Relaxed structures: Ni3Sn2 with Fe on 1 of 12 Ni sites and Ga on 3 of 8 Sn sites

The cell and atoms relaxed within their starting symmetry. The learned potential PET-MAD chose the sites of any additives.

The crystal (FeGa3Ni11Sn5), relaxed in r2SCAN:
{"group": "Pm", "cell": {"a": 6.839, "b": 5.133, "c": 8.063, "beta": 91.53}, "sites": [["Fe", "1a", 0.5791, 0, 0.8616], ["Ga", "1a", 0.4436, 0, 0.5763], ["Ga", "1a", 0.9451, 0, 0.8954], ["Ga", "1b", 0.5516, 0.5, 0.4193], ["Ni", "1a", 0.1059, 0, 0.6355], ["Ni", "1b", 0.4253, 0.5, 0.1412], ["Ni", "1b", 0.8885, 0.5, 0.3689], ["Ni", "2c", 0.2403, 0.2575, 0.3836], ["Ni", "2c", 0.2614, 0.2436, 0.8842], ["Ni", "2c", 0.7455, 0.2441, 0.1068], ["Ni", "2c", 0.7546, 0.2414, 0.6205], ["Sn", "1a", 0.4065, 0, 0.1558], ["Sn", "1a", 0.8978, 0, 0.3613], ["Sn", "1b", 0.0638, 0.5, 0.0996], ["Sn", "1b", 0.0945, 0.5, 0.6426], ["Sn", "1b", 0.5948, 0.5, 0.8523]]}
